Relaxed surfaces of Sc3Zr2N4 (R-3m)

Miller indices refer to the conventional cell with roughly a = 3.2 Å, c = 39.7 Å. A slab's termination, or an adsorbate's site, needn't be the most stable one. Unless it was free, the lattice is the bulk crystal's, which may come from another functional.

A (0001) slab (4 N, 3 Sc and 2 Zr atoms), relaxed in RPBE:
9
Lattice="3.2465 0 0 -1.6232 2.8115 0 0 0 25.3946" pbc="T T F"
Sc 0 0 7.493
N 0 1.874 8.695
Zr 1.623 0.937 10.034
N 0 0 11.391
Sc 0 1.874 12.697
N 1.623 0.937 14.003
Zr 0 0 15.361
N 0 1.874 16.699
Sc 1.623 0.937 17.902

A (0001) slab with O added as an adsorbate (16 N, 1 O, 12 Sc and 8 Zr atoms), relaxed in RPBE with the first 20 atoms held:
37
Lattice="6.493 0 0 -3.2465 5.6231 0 0 0 25.3946" pbc="T T F"
Sc 0 0 6.243
Sc 3.246 0 6.243
Sc -1.623 2.812 6.243
Sc 1.623 2.812 6.243
N 0 1.874 7.445
N 3.246 1.874 7.445
N -1.623 4.686 7.445
N 1.623 4.686 7.445
Zr 1.623 0.937 8.784
Zr 4.87 0.937 8.784
Zr 0 3.749 8.784
Zr 3.246 3.749 8.784
N 0 0 10.141
N 3.246 0 10.141
N -1.623 2.812 10.141
N 1.623 2.812 10.141
Sc 0 1.874 11.447
Sc 3.246 1.874 11.447
Sc -1.623 4.686 11.447
Sc 1.623 4.686 11.447
N 1.618 0.94 12.757
N 4.875 0.94 12.757
N 0 3.743 12.757
N 3.246 3.749 12.778
Zr 0 0.017 14.12
Zr 3.246 0 14.086
Zr -1.609 2.803 14.12
Zr 1.609 2.803 14.12
N 3.247 1.876 15.438
N -1.624 4.685 15.438
N 1.624 4.685 15.438
N 0 1.874 15.45
Sc 3.246 3.749 16.624
Sc 1.694 0.896 16.74
Sc 4.799 0.897 16.739
Sc 0 3.831 16.74
O 3.247 0 17.728

A (0001) slab (4 N, 3 Sc and 2 Zr atoms), relaxed in r2SCAN:
9
Lattice="3.218 0 0 -1.609 2.7869 0 0 0 25.3134" pbc="T T F"
Sc 0 0 7.492
N 0 1.858 8.693
Zr 1.609 0.929 10.014
N 0 0 11.365
Sc 0 1.858 12.657
N 1.609 0.929 13.948
Zr 0 0 15.299
N 0 1.858 16.62
Sc 1.609 0.929 17.821

A (0001) slab with Sc beyond the crystal's formula (4 N, 4 Sc and 2 Zr atoms), relaxed in r2SCAN:
10
Lattice="3.218 0 0 -1.609 2.7869 0 0 0 28.2193" pbc="T T F"
Sc 0 0 7.623
N 0 1.858 8.763
Zr 1.609 0.929 10.127
N 0 0 11.506
Sc 0 1.858 12.644
Sc 0 0 15.575
N 0 1.858 16.713
Zr 1.609 0.929 18.092
N 0 0 19.456
Sc 0 1.858 20.597
